Trigonal Ba2SrIn3Sn3H3 from first principles

This crystal was derived from BaInSnH (P3m1; itself a constructed crystal) by replacing 33.3% of the Ba by Sr in an ordered pattern.

How was it computed?
Our DFT code relaxed the cell in HSE06, with our DFT code's soft PAW datasets, plane waves to 420 eV, Gaussian smearing of 0.02 eV. A copy was also relaxed with r2SCAN (our DFT code) and the hybrid PBE0+SOC (our DFT code).

Computing times, on virtual CPUs of a shared AMD EPYC server
Method | k-points | One run
HSE06 (our DFT code) | 4×4×4 | 57 s on 4 CPUs
r2SCAN (our DFT code) | 4×4×4 | 60 s on 1 CPU
SCAN (VASP) | 4×4×4 | not given
mBEEF (VASP) | 4×4×4 | not given
PBE0+SOC (our DFT code) | 2×2×2 | 3.1 min on 2 CPUs
One run is the wall time to compute the 12-atom cell from scratch, at fixed geometry with those k-points, plus any analysis of its bands, orbitals and charges, which differs between methods. Semilocal runs correct the energies, forces and stresses of PBE0+SOC (our DFT code) for a coarse k-mesh, and a single run's time leaves them out.

PBE0 is a global hybrid on PBE. PBE0 typically makes a semiconductor's gap 0.5 eV too wide.

What does the calculation predict?
Band gap (eV): HSE06 gives 0.83, r2SCAN gives 0.71, PBE0+SOC gives 1.26
Formation energy (eV/atom): HSE06 gives −0.500, r2SCAN gives −0.560
Volume per atom (Å³): HSE06 gives 26.11, r2SCAN gives 26.20, PBE0+SOC gives 26.00
Bulk modulus (GPa): PBE0+SOC gives 38
Harmonic-mean hole mass (m_e): r2SCAN gives 0.08
Shear modulus (GPa): PBE0+SOC gives 28

SCAN in the program VASP disagrees on the band gap, giving 0.36 eV. LDA in the program VASP disagrees on the volume per atom, giving 24.02 Å³.

What is known of its stability?
At 0 K, HSE06 finds no imaginary vibration at the zone centre.

Where are the atoms?
data_Ba2SrIn3Sn3H3
_symmetry_space_group_name_H-M 'R3'
_symmetry_Int_Tables_number 146
_cell_length_a 8.2
_cell_length_b 8.2
_cell_length_c 16.141
_cell_angle_alpha 90
_cell_angle_beta 90
_cell_angle_gamma 120
loop_
_atom_site_label
_atom_site_fract_x
_atom_site_fract_y
_atom_site_fract_z
H1 0.6636 0.0098 0.3086
In1 0.6638 0.0042 0.1892
Sn1 0.0032 0.3295 0.1424
Sr1 0 0 0.0004
Ba1 0 0 0.3321
Ba2 0 0 0.6677

Ba has 3 H at 2.79 to 2.83 Å; Sr has 3 H at 2.67 Å.